Relaxed point defects in InAl6Cu7O14 (P63/m)

Each is one defect in a periodic cell, named by the atoms that it adds and removes. Nearby atoms may have rearranged, and its site needn't be the most stable one. Unless it was free, the lattice is the bulk crystal's, which may come from another functional.

In in place of one O atom (Al36Cu42In7O83, charge +3), loosely relaxed in r2SCAN:
168
Lattice="0 0 11.3358 11.5668 6.6781 0 0 13.3562 0" pbc="T T T"
Al 0.585 10.486 0.001
In 0.029 0.09 0.292
O 2.773 3.48 0.944
O 7.715 4.484 0.931
O 9.368 9.263 0.948
O 6.624 10.212 0.945
O 11.545 11.117 0.919
O 3.884 11.15 0.932
O 11.013 14.025 0.947
O 3.318 14.057 0.949
O 5.527 15.907 0.94
O 5.082 5.289 0.962
O 2.023 6.316 0.971
O 9.668 6.364 1.033
O 7.127 7.364 0.951
O 4.461 8.461 0.963
O 1.667 9.212 0.954
O 1.303 11.936 1.033
O 8.949 11.979 0.962
O 5.894 13.02 0.966
O 8.338 15.162 0.965
O 10.5 16.9 0.979
In 0.746 2.116 2.563
Cu 2.924 3.562 2.809
Cu 5.078 5.299 2.803
Cu 2.052 6.354 2.809
Cu 7.093 7.368 2.81
Cu 4.458 8.44 2.804
Cu 1.663 9.175 2.813
Cu 9.338 9.255 2.816
Cu 6.611 10.194 2.806
Cu 3.926 11.125 2.811
Cu 11.487 11.282 2.809
Cu 8.907 12.002 2.802
Cu 5.916 13.016 2.805
Cu 3.347 14.02 2.816
Cu 11.009 14.02 2.809
Cu 8.33 15.13 2.805
Cu 5.534 15.903 2.803
Cu 10.489 16.883 2.841
Cu 7.682 17.78 2.81
Cu 9.424 6.281 2.867
Cu 1.425 11.727 2.869
Cu 11.558 6.682 3.558
O 5.085 5.271 4.64
O 2.02 6.316 4.645
O 4.464 8.456 4.645
O 8.948 11.951 4.636
O 5.872 13.005 4.641
O 8.329 15.141 4.644
O 0.583 1.694 4.733
O 2.761 3.501 4.66
O 0.008 4.438 4.681
O 7.724 4.468 4.691
O 9.795 6.338 4.731
O 7.154 7.331 4.668
O 1.652 9.216 4.674
O 9.38 9.196 4.68
O 6.631 10.194 4.664
O 3.85 11.141 4.69
O 1.191 11.999 4.734
O 3.27 14.009 4.68
O 11.005 14.005 4.668
O 5.512 15.889 4.661
O 10.495 16.887 4.705
Al 4.446 3.78 5.642
Al 6.665 5.726 5.648
Al 1.053 7.637 5.643
Al 6.085 8.64 5.639
Al 3.288 9.592 5.649
Al 8.276 10.461 5.633
Al 5.483 11.414 5.647
Al 10.513 12.411 5.649
In 7.715 13.367 5.639
Al 4.92 14.322 5.635
Al 9.946 15.309 5.647
Al 7.148 16.271 5.646
Al 2.251 1.952 5.673
Al 1.626 4.737 5.66
In 3.86 6.683 5.651
Al 8.75 7.651 5.658
Al 10.985 9.598 5.677
Al 0.573 10.436 5.668
Al 2.825 12.398 5.666
Al 9.331 18.077 5.673
In 11.565 20.028 6.178
O 3.873 2.24 6.577
O 1.082 3.165 6.632
O 6.067 4.167 6.603
O 3.249 4.898 6.63
O 0.57 6.022 6.607
O 8.288 6.04 6.621
O 5.703 7.046 6.626
O 2.623 8.096 6.63
O 0.005 8.892 6.597
O 7.706 8.92 6.586
O 4.938 9.857 6.605
O 2.205 10.843 6.624
O 9.914 10.854 6.596
O 7.106 11.593 6.626
O 4.44 12.718 6.609
O 9.554 13.723 6.63
O 6.482 14.781 6.626
O 8.788 16.525 6.617
O 10.276 8.163 6.725
O 1.934 13.737 6.726
O 10.933 18.178 6.744
Cu 9.884 10.89 8.449
Cu 3.928 15.604 8.448
Cu 1.071 3.137 8.527
Cu 6.09 4.174 8.468
Cu 3.236 4.904 8.475
Cu 0.566 6.03 8.475
Cu 8.273 6.054 8.489
Cu 5.693 7.049 8.469
Cu 2.629 8.098 8.472
Cu 0.01 8.917 8.485
Cu 7.698 8.932 8.476
Cu 4.949 9.866 8.472
Cu 2.221 10.838 8.493
Cu 7.091 11.614 8.469
Cu 4.429 12.722 8.476
Cu 9.546 13.752 8.471
Cu 6.521 14.78 8.468
Cu 8.812 16.555 8.482
Cu 10.332 8.117 8.578
Cu 1.857 13.728 8.58
Cu 10.972 18.284 8.6
O 6.088 4.192 10.337
O 3.231 4.881 10.328
O 0.572 6.019 10.35
O 5.705 7.059 10.312
O 2.618 8.107 10.317
O 4.942 9.87 10.34
O 9.866 10.918 10.306
O 7.093 11.619 10.315
O 4.422 12.749 10.348
O 9.569 13.771 10.315
O 6.512 14.808 10.312
O 3.942 15.612 10.327
O 8.3 6.076 10.359
O 10.399 8.099 10.427
O 7.728 8.935 10.368
O 0.011 8.95 10.376
O 2.217 10.868 10.363
O 1.791 13.76 10.43
O 8.83 16.583 10.35
O 11.009 18.391 10.438
O 1.048 3.072 10.464
Al 2.399 1.964 11.185
Al 10.864 9.707 11.176
Al 4.492 3.806 11.295
Al 1.624 4.747 11.328
Al 6.674 5.752 11.306
In 3.858 6.695 11.279
Al 1.059 7.667 11.317
Al 8.746 7.667 11.334
Al 6.08 8.651 11.308
Al 3.293 9.604 11.31
Al 8.235 10.496 11.32
Al 5.481 11.431 11.3
Al 2.83 12.406 11.33
Al 10.507 12.469 11.295
In 7.729 13.394 11.292
Al 4.97 14.333 11.317
Al 9.961 15.358 11.323
Al 7.176 16.302 11.3
Al 9.356 18.132 11.327

In in place of one O atom (Al36Cu42In7O83, charge -1), loosely relaxed in r2SCAN:
168
Lattice="0 0 11.3358 11.5668 6.6781 0 0 13.3562 0" pbc="T T T"
In 0.066 0.204 0.719
O 2.836 3.544 0.889
O 7.693 4.452 0.915
O 7.105 7.35 0.935
O 1.664 9.189 0.939
O 9.35 9.235 0.946
O 6.628 10.204 0.939
O 3.894 11.13 0.915
O 11.54 11.187 0.858
O 3.32 14.021 0.947
O 11 14.029 0.931
O 5.522 15.892 0.929
O 5.093 5.283 0.951
O 2.016 6.33 0.96
O 9.57 6.313 0.996
O 4.463 8.461 0.958
O 1.347 11.847 1.004
O 8.939 11.971 0.952
O 5.891 13.01 0.959
O 8.326 15.145 0.956
O 10.486 16.877 0.966
In 0.778 2.242 2.461
Cu 2.934 3.598 2.811
Cu 5.076 5.265 2.797
Cu 2.02 6.335 2.8
Cu 7.118 7.344 2.802
Cu 4.475 8.455 2.798
Cu 1.658 9.198 2.804
Cu 9.424 9.198 2.817
Cu 6.624 10.193 2.801
Cu 3.891 11.129 2.803
Cu 11.501 11.298 2.811
Cu 8.947 11.972 2.798
Cu 5.881 13.013 2.799
Cu 3.264 14.025 2.818
Cu 11.009 13.999 2.8
Cu 8.329 15.136 2.799
Cu 5.506 15.912 2.799
Cu 10.492 16.901 2.83
Cu 7.686 17.786 2.802
Cu 9.443 6.26 2.872
Cu 1.391 11.758 2.879
Cu 0.017 0.186 3.479
O 5.103 5.276 4.643
O 2.018 6.331 4.642
O 4.473 8.471 4.64
O 8.95 11.956 4.641
O 5.876 13.008 4.639
O 8.331 15.147 4.642
O 2.8 3.525 4.716
O -0.001 4.476 4.744
O 7.724 4.465 4.697
O 7.155 7.336 4.673
O 1.656 9.219 4.676
O 9.378 9.205 4.701
O 6.635 10.2 4.665
O 3.858 11.144 4.696
O 3.287 14.013 4.7
O 11.004 14.023 4.671
O 5.519 15.89 4.669
O 10.495 16.892 4.705
O 9.792 6.332 4.777
O 1.197 11.993 4.779
O 0.569 1.655 4.954
Al 4.437 3.781 5.646
Al 6.665 5.73 5.643
In 3.863 6.694 5.614
Al 1.057 7.652 5.637
Al 6.095 8.643 5.634
Al 3.293 9.598 5.645
Al 8.292 10.458 5.634
Al 5.489 11.418 5.641
In 7.72 13.366 5.621
Al 4.914 14.325 5.636
Al 9.953 15.321 5.638
Al 7.146 16.275 5.641
Al 2.241 1.956 5.692
Al 1.632 4.746 5.658
Al 8.766 7.654 5.661
Al 11.002 9.596 5.701
Al 0.577 10.459 5.667
Al 2.819 12.409 5.668
Al 10.525 12.412 5.656
Al 9.342 18.094 5.674
In 0.012 0.009 6.177
O 6.067 4.166 6.601
O 3.272 4.944 6.632
O 8.259 6.034 6.622
O 0.582 6.07 6.611
O 5.695 7.053 6.621
O 2.638 8.1 6.621
O 0.01 8.904 6.591
O 7.689 8.926 6.586
O 4.948 9.858 6.601
O 2.23 10.823 6.626
O 9.903 10.866 6.617
O 7.114 11.597 6.621
O 4.465 12.707 6.608
O 9.553 13.734 6.624
O 6.492 14.776 6.622
O 3.888 15.599 6.598
O 8.787 16.526 6.61
O 1.11 3.237 6.666
O 10.233 8.166 6.759
O 1.978 13.711 6.759
O 10.935 18.184 6.758
Cu 1.113 3.234 8.514
Cu 6.071 4.165 8.466
Cu 3.256 4.968 8.465
Cu 8.236 6.042 8.477
Cu 0.579 6.075 8.469
Cu 5.679 7.053 8.466
Cu 2.637 8.09 8.466
Cu 0.009 8.932 8.479
Cu 7.694 8.925 8.475
Cu 4.957 9.861 8.469
Cu 2.243 10.811 8.481
Cu 9.885 10.854 8.467
Cu 7.107 11.6 8.466
Cu 4.441 12.712 8.475
Cu 9.544 13.748 8.465
Cu 6.503 14.777 8.466
Cu 3.894 15.591 8.468
Cu 8.813 16.555 8.476
Cu 10.284 8.075 8.586
Cu 1.881 13.67 8.587
Cu 10.98 18.321 8.617
O 6.062 4.167 10.327
O 3.247 4.925 10.296
O 8.25 6.043 10.325
O 0.577 6.065 10.326
O 5.688 7.053 10.307
O 2.627 8.101 10.307
O 4.949 9.855 10.333
O 2.234 10.826 10.33
O 9.883 10.861 10.317
O 7.102 11.599 10.311
O 4.438 12.723 10.342
O 9.559 13.752 10.306
O 6.497 14.79 10.309
O 3.887 15.583 10.34
O 8.818 16.561 10.341
O 1.079 3.153 10.376
O 10.342 8.068 10.394
O 0.002 8.949 10.363
O 7.71 8.923 10.363
O 1.819 13.699 10.394
O 11.002 18.389 10.446
Al 2.268 1.929 11.229
Al 10.95 9.605 11.217
Al 4.447 3.785 11.287
Al 1.626 4.744 11.31
Al 6.666 5.734 11.303
In 3.852 6.69 11.3
Al 8.766 7.636 11.305
Al 1.053 7.67 11.307
Al 6.089 8.64 11.306
Al 3.284 9.598 11.306
Al 0.575 10.516 11.315
Al 8.27 10.465 11.321
Al 5.482 11.419 11.298
Al 2.795 12.396 11.303
Al 10.514 12.434 11.279
In 7.721 13.376 11.292
Al 4.926 14.324 11.318
Al 9.956 15.347 11.322
Al 7.157 16.29 11.298
Al 9.368 18.143 11.306

In in place of one O atom (Al36Cu42In7O83, charge -3), loosely relaxed in r2SCAN:
168
Lattice="0 0 11.3358 11.5668 6.6781 0 0 13.3562 0" pbc="T T T"
In 0.068 0.198 0.303
O 11.537 11.162 0.847
O 2.817 3.511 0.884
O 7.709 4.467 0.905
O 9.617 6.338 0.938
O 7.105 7.35 0.925
O 1.662 9.199 0.926
O 9.318 9.257 0.945
O 6.617 10.213 0.938
O 3.893 11.137 0.907
O 1.329 11.888 0.941
O 3.359 14.026 0.948
O 11.004 14.024 0.928
O 5.54 15.897 0.931
O 5.094 5.277 0.953
O 2.009 6.318 0.96
O 4.455 8.465 0.953
O 8.944 11.976 0.956
O 5.905 13.015 0.962
O 8.335 15.155 0.953
O 10.488 16.863 0.954
In 0.59 1.807 2.553
Cu 2.659 3.458 2.811
Cu 0.053 4.364 2.812
Cu 7.739 4.497 2.802
Cu 5.082 5.261 2.797
Cu 1.999 6.301 2.805
Cu 9.625 6.356 2.801
Cu 7.149 7.321 2.8
Cu 4.474 8.467 2.797
Cu 9.378 9.238 2.809
Cu 1.654 9.251 2.802
Cu 6.619 10.2 2.801
Cu 3.846 11.145 2.802
Cu 1.329 11.894 2.8
Cu 8.973 11.965 2.799
Cu 5.896 13.03 2.8
Cu 3.312 14.048 2.807
Cu 11.016 13.997 2.799
Cu 8.336 15.154 2.798
Cu 5.52 15.904 2.802
Cu 10.497 16.884 2.808
Cu 0.009 0.018 4.05
O 5.096 5.274 4.637
O 2.012 6.325 4.646
O 4.465 8.474 4.638
O 8.952 11.965 4.638
O 5.896 13.016 4.634
O 8.332 15.147 4.638
O 2.784 3.521 4.718
O 0.002 4.466 4.749
O 7.713 4.462 4.694
O 9.669 6.324 4.68
O 7.122 7.345 4.669
O 1.66 9.203 4.673
O 9.339 9.237 4.668
O 6.624 10.214 4.659
O 3.879 11.144 4.692
O 1.281 11.912 4.677
O 3.33 14.023 4.665
O 11 14.017 4.664
O 5.528 15.895 4.667
O 10.487 16.869 4.663
O 0.595 1.72 4.963
Al 4.423 3.78 5.626
Al 6.674 5.735 5.636
In 3.859 6.693 5.607
Al 8.796 7.642 5.619
Al 1.054 7.663 5.627
Al 6.089 8.642 5.623
Al 3.279 9.611 5.637
Al 0.565 10.525 5.636
Al 8.291 10.455 5.631
Al 5.486 11.422 5.632
Al 2.78 12.422 5.62
Al 10.533 12.405 5.641
In 7.729 13.375 5.622
Al 4.913 14.328 5.632
Al 9.958 15.338 5.629
Al 7.155 16.291 5.632
Al 9.385 18.146 5.64
Al 2.204 1.923 5.693
Al 1.624 4.727 5.666
Al 11.014 9.547 5.7
O 3.902 2.257 6.588
O 6.062 4.171 6.599
O 3.272 4.948 6.633
O 8.255 6.042 6.618
O 0.581 6.077 6.611
O 5.68 7.049 6.622
O 2.639 8.101 6.622
O 0.013 8.909 6.579
O 7.658 8.934 6.575
O 4.942 9.858 6.6
O 2.229 10.831 6.617
O 9.895 10.887 6.609
O 7.116 11.603 6.62
O 4.497 12.705 6.597
O 9.558 13.742 6.623
O 6.501 14.785 6.62
O 8.786 16.532 6.601
O 1.113 3.259 6.709
O 10.177 8.212 6.68
O 2.045 13.711 6.681
O 10.934 18.192 6.657
In 0.036 0.09 7.554
Cu 3.95 2.298 8.459
Cu 1.111 3.206 8.536
Cu 6.069 4.17 8.461
Cu 3.252 4.964 8.467
Cu 8.235 6.049 8.465
Cu 0.578 6.071 8.467
Cu 5.659 7.046 8.463
Cu 2.638 8.087 8.464
Cu 9.979 8.4 8.537
Cu 0.024 8.879 8.465
Cu 7.577 8.952 8.464
Cu 4.955 9.861 8.464
Cu 2.245 10.826 8.465
Cu 9.863 10.935 8.458
Cu 7.101 11.616 8.465
Cu 4.556 12.683 8.464
Cu 2.322 13.73 8.538
Cu 9.546 13.741 8.463
Cu 6.524 14.781 8.462
Cu 8.775 16.533 8.465
Cu 10.861 17.978 8.58
O 6.065 4.172 10.328
O 3.245 4.919 10.305
O 0.58 6.056 10.327
O 8.239 6.05 10.313
O 5.672 7.049 10.306
O 2.631 8.094 10.31
O 10.238 8.163 10.339
O 4.944 9.856 10.332
O 2.245 10.823 10.314
O 9.871 10.902 10.316
O 7.109 11.608 10.315
O 4.493 12.713 10.341
O 1.963 13.709 10.342
O 9.563 13.757 10.307
O 6.511 14.794 10.307
O 3.926 15.606 10.34
O 8.807 16.557 10.336
O 1.072 3.124 10.397
O 0.012 8.929 10.357
O 7.657 8.938 10.361
O 10.989 18.342 10.423
Al 2.31 1.929 11.239
Al 10.919 9.628 11.221
Al 4.448 3.785 11.304
Al 1.621 4.721 11.317
Al 6.664 5.736 11.293
In 3.849 6.682 11.313
Al 1.057 7.66 11.308
Al 8.741 7.654 11.298
Al 6.071 8.641 11.309
Al 3.284 9.603 11.295
Al 0.58 10.506 11.309
Al 8.259 10.472 11.315
Al 5.491 11.42 11.303
Al 2.83 12.396 11.295
Al 10.521 12.434 11.289
In 7.731 13.385 11.301
Al 4.947 14.329 11.313
Al 9.962 15.347 11.313
Al 7.161 16.297 11.302
Al 9.365 18.143 11.303

In in place of one O atom (Al36Cu42In7O83, charge +2, atomic moments summing to 0.8 μB), loosely relaxed in r2SCAN:
168
Lattice="0 0 11.3358 11.5668 6.6781 0 0 13.3562 0" pbc="T T T"
In 0.05 0.146 0.446
O 2.793 3.478 0.915
O 7.709 4.474 0.927
O 7.12 7.358 0.947
O 1.665 9.201 0.949
O 9.36 9.258 0.945
O 6.621 10.206 0.943
O 3.886 11.143 0.928
O 11.533 11.129 0.883
O 3.321 14.046 0.947
O 11.01 14.024 0.942
O 5.528 15.899 0.937
O 5.082 5.282 0.959
O 2.019 6.309 0.968
O 9.632 6.343 1.037
O 4.458 8.456 0.96
O 1.319 11.898 1.038
O 8.945 11.975 0.96
O 5.896 13.014 0.964
O 8.337 15.157 0.963
O 10.497 16.893 0.979
In 0.761 2.234 2.552
Cu 2.954 3.572 2.812
Cu 5.077 5.289 2.801
Cu 2.042 6.339 2.807
Cu 7.103 7.357 2.807
Cu 4.46 8.441 2.801
Cu 1.66 9.172 2.809
Cu 9.351 9.257 2.815
Cu 6.612 10.193 2.804
Cu 3.92 11.127 2.808
Cu 11.478 11.327 2.813
Cu 8.913 11.999 2.802
Cu 5.912 13.015 2.803
Cu 3.338 14.032 2.817
Cu 11.008 14.016 2.807
Cu 8.33 15.129 2.803
Cu 5.526 15.903 2.802
Cu 10.489 16.88 2.841
Cu 7.682 17.78 2.807
Cu 9.453 6.262 2.875
Cu 1.407 11.726 2.877
Cu 0.034 0.102 3.499
O 5.09 5.273 4.641
O 2.02 6.321 4.646
O 4.465 8.459 4.642
O 8.947 11.953 4.639
O 5.873 13.006 4.64
O 8.331 15.144 4.644
O 2.778 3.509 4.688
O 0.002 4.455 4.715
O 7.726 4.468 4.691
O 9.802 6.339 4.732
O 7.156 7.331 4.667
O 1.651 9.219 4.672
O 9.38 9.199 4.684
O 6.63 10.196 4.663
O 3.85 11.143 4.689
O 1.188 12.004 4.735
O 3.274 14.011 4.685
O 11.004 14.012 4.67
O 5.515 15.89 4.663
O 10.495 16.891 4.706
O 0.573 1.667 4.781
Al 4.441 3.78 5.644
Al 6.666 5.728 5.645
In 3.86 6.686 5.644
Al 1.054 7.642 5.642
Al 6.087 8.641 5.636
Al 3.288 9.595 5.647
Al 8.278 10.46 5.634
Al 5.483 11.416 5.645
In 7.715 13.369 5.636
Al 4.92 14.323 5.635
Al 9.948 15.314 5.647
Al 7.148 16.273 5.646
Al 2.247 1.952 5.676
Al 1.627 4.738 5.663
Al 8.754 7.652 5.656
Al 10.988 9.597 5.683
Al 0.573 10.445 5.667
Al 2.822 12.402 5.664
Al 10.519 12.411 5.655
Al 9.336 18.084 5.673
In 0.001 0 6.164
O 1.086 3.173 6.644
O 6.068 4.167 6.603
O 3.254 4.912 6.636
O 0.576 6.039 6.613
O 8.285 6.04 6.619
O 5.703 7.048 6.624
O 2.626 8.101 6.627
O 0.007 8.899 6.596
O 7.701 8.92 6.585
O 4.938 9.858 6.602
O 2.208 10.842 6.621
O 9.905 10.854 6.603
O 7.106 11.594 6.624
O 4.443 12.715 6.607
O 9.554 13.726 6.629
O 6.486 14.781 6.626
O 3.877 15.592 6.583
O 8.789 16.529 6.615
O 10.264 8.161 6.734
O 1.941 13.728 6.735
O 10.935 18.185 6.752
Cu 9.87 10.883 8.45
Cu 3.926 15.593 8.45
Cu 1.074 3.135 8.529
Cu 6.087 4.172 8.468
Cu 3.24 4.912 8.474
Cu 0.568 6.044 8.474
Cu 8.269 6.052 8.486
Cu 5.689 7.047 8.467
Cu 2.631 8.096 8.47
Cu 0.008 8.927 8.484
Cu 7.694 8.929 8.474
Cu 4.948 9.861 8.47
Cu 2.222 10.834 8.488
Cu 7.089 11.611 8.468
Cu 4.431 12.716 8.476
Cu 9.545 13.754 8.469
Cu 6.523 14.778 8.468
Cu 8.817 16.561 8.482
Cu 10.321 8.093 8.582
Cu 1.854 13.707 8.584
Cu 10.981 18.319 8.615
O 6.081 4.183 10.335
O 3.232 4.885 10.317
O 0.574 6.027 10.34
O 5.698 7.052 10.311
O 2.619 8.102 10.315
O 4.941 9.862 10.337
O 9.854 10.908 10.301
O 7.09 11.612 10.314
O 4.426 12.739 10.346
O 9.568 13.768 10.312
O 6.513 14.801 10.312
O 3.941 15.598 10.321
O 8.831 16.582 10.349
O 8.288 6.067 10.352
O 10.383 8.084 10.422
O 7.719 8.928 10.366
O 0.009 8.954 10.373
O 2.221 10.856 10.354
O 1.795 13.737 10.424
O 1.049 3.068 10.453
O 11.018 18.42 10.458
Al 2.389 1.944 11.179
Al 10.862 9.688 11.166
Al 4.478 3.795 11.294
Al 1.622 4.737 11.321
Al 6.67 5.743 11.305
In 3.854 6.687 11.282
Al 1.057 7.665 11.313
Al 8.75 7.656 11.328
Al 6.079 8.644 11.307
Al 3.289 9.599 11.308
Al 0.581 10.5 11.332
Al 8.235 10.486 11.319
Al 5.478 11.424 11.298
Al 2.82 12.4 11.324
Al 10.508 12.459 11.289
In 7.73 13.388 11.291
Al 4.964 14.325 11.317
Al 9.961 15.357 11.322
Al 7.174 16.299 11.3
Al 9.365 18.14 11.324

In in place of one O atom (Al36Cu42In7O83, charge -2, atomic moments summing to 2.1 μB), relaxed in r2SCAN:
168
Lattice="0 0 11.3358 11.5668 6.6781 0 0 13.3562 0" pbc="T T T"
In 0.054 0.164 0.163
O 2.821 3.52 0.905
O 7.717 4.475 0.91
O 7.11 7.353 0.929
O 1.661 9.208 0.931
O 9.268 9.276 0.924
O 6.604 10.214 0.933
O 3.883 11.141 0.91
O 11.544 11.162 0.873
O 3.408 14.013 0.927
O 11.007 14.024 0.93
O 5.548 15.902 0.93
O 5.096 5.282 0.953
O 2.01 6.316 0.963
O 9.657 6.346 0.951
O 4.452 8.464 0.955
O 1.298 11.921 0.951
O 8.945 11.978 0.955
O 5.914 13.01 0.956
O 8.338 15.157 0.954
O 10.489 16.864 0.959
In 0.604 1.747 2.489
Cu 2.727 3.442 2.813
Cu 7.732 4.487 2.804
Cu 5.089 5.272 2.799
Cu 2.01 6.306 2.807
Cu 9.633 6.36 2.804
Cu 7.14 7.341 2.802
Cu 4.463 8.463 2.799
Cu 1.653 9.242 2.804
Cu 9.433 9.24 2.804
Cu 6.62 10.198 2.8
Cu 11.562 11.047 2.815
Cu 3.868 11.154 2.802
Cu 1.326 11.917 2.804
Cu 8.953 11.959 2.799
Cu 5.883 13.028 2.798
Cu 11.014 14.009 2.801
Cu 3.278 14.063 2.806
Cu 8.337 15.147 2.798
Cu 5.523 15.9 2.8
Cu 10.491 16.87 2.811
Cu 0.005 0.018 4.196
O 5.096 5.274 4.639
O 2.012 6.322 4.648
O 4.462 8.471 4.64
O 8.952 11.962 4.637
O 5.891 13.014 4.635
O 8.331 15.147 4.636
O 2.78 3.523 4.703
O 0.007 4.463 4.731
O 7.714 4.464 4.693
O 9.665 6.324 4.662
O 7.127 7.345 4.668
O 1.659 9.205 4.672
O 9.341 9.234 4.678
O 6.624 10.21 4.661
O 3.873 11.145 4.689
O 1.283 11.909 4.662
O 3.328 14.019 4.679
O 11.001 14.014 4.665
O 5.525 15.896 4.664
O 10.488 16.869 4.665
O 0.615 1.786 4.82
Al 4.426 3.78 5.626
Al 6.676 5.737 5.637
In 3.858 6.69 5.612
Al 8.802 7.645 5.623
Al 1.054 7.66 5.627
Al 6.09 8.642 5.623
Al 3.278 9.615 5.637
Al 0.566 10.52 5.636
Al 8.29 10.454 5.629
Al 5.482 11.422 5.631
Al 2.777 12.426 5.626
Al 10.531 12.403 5.639
In 7.725 13.375 5.618
Al 4.913 14.327 5.631
Al 9.956 15.333 5.63
Al 7.154 16.289 5.632
Al 9.381 18.142 5.639
Al 2.205 1.922 5.665
Al 1.622 4.721 5.666
Al 11.008 9.546 5.672
O 3.893 2.256 6.586
O 6.064 4.172 6.6
O 3.264 4.937 6.634
O 8.266 6.045 6.618
O 0.58 6.063 6.611
O 5.684 7.048 6.623
O 2.636 8.101 6.623
O 0.012 8.906 6.58
O 7.67 8.928 6.579
O 4.94 9.858 6.6
O 2.221 10.838 6.62
O 9.904 10.881 6.608
O 7.115 11.602 6.618
O 4.48 12.707 6.601
O 9.556 13.738 6.622
O 6.498 14.785 6.621
O 8.786 16.532 6.602
O 1.101 3.22 6.693
O 10.227 8.186 6.664
O 1.988 13.724 6.664
O 10.937 18.201 6.651
In 0.025 0.066 7.607
Cu 3.953 2.312 8.457
Cu 1.088 3.157 8.546
Cu 6.074 4.171 8.462
Cu 3.246 4.949 8.468
Cu 0.571 6.057 8.468
Cu 8.257 6.055 8.47
Cu 5.662 7.045 8.464
Cu 2.639 8.092 8.464
Cu 9.992 8.424 8.538
Cu 0.027 8.863 8.466
Cu 7.576 8.947 8.46
Cu 4.947 9.86 8.463
Cu 2.232 10.842 8.472
Cu 9.886 10.944 8.457
Cu 7.101 11.62 8.46
Cu 4.543 12.669 8.461
Cu 9.544 13.742 8.462
Cu 2.32 13.764 8.542
Cu 6.529 14.781 8.461
Cu 8.765 16.521 8.465
Cu 10.842 17.935 8.57
O 6.075 4.179 10.329
O 3.24 4.911 10.306
O 0.58 6.045 10.33
O 8.258 6.06 10.326
O 5.675 7.049 10.308
O 2.626 8.097 10.309
O 7.658 8.935 10.346
O 4.936 9.858 10.33
O 2.235 10.84 10.328
O 9.877 10.907 10.316
O 7.103 11.613 10.306
O 4.483 12.712 10.327
O 9.567 13.759 10.307
O 6.519 14.797 10.305
O 3.933 15.614 10.338
O 8.81 16.56 10.336
O 1.063 3.09 10.441
O 10.271 8.163 10.365
O 0.014 8.929 10.358
O 1.931 13.737 10.37
O 10.984 18.331 10.414
Al 2.357 1.933 11.28
Al 4.462 3.793 11.305
Al 1.622 4.721 11.319
Al 6.669 5.742 11.295
In 3.846 6.684 11.31
Al 1.058 7.659 11.311
Al 8.738 7.669 11.314
Al 6.068 8.644 11.306
Al 3.283 9.604 11.296
Al 10.886 9.651 11.265
Al 0.579 10.501 11.318
Al 8.238 10.482 11.306
Al 5.486 11.422 11.3
Al 2.835 12.41 11.311
Al 10.52 12.44 11.295
In 7.736 13.385 11.302
Al 4.966 14.326 11.305
Al 9.963 15.347 11.313
Al 7.167 16.3 11.303
Al 9.363 18.139 11.312
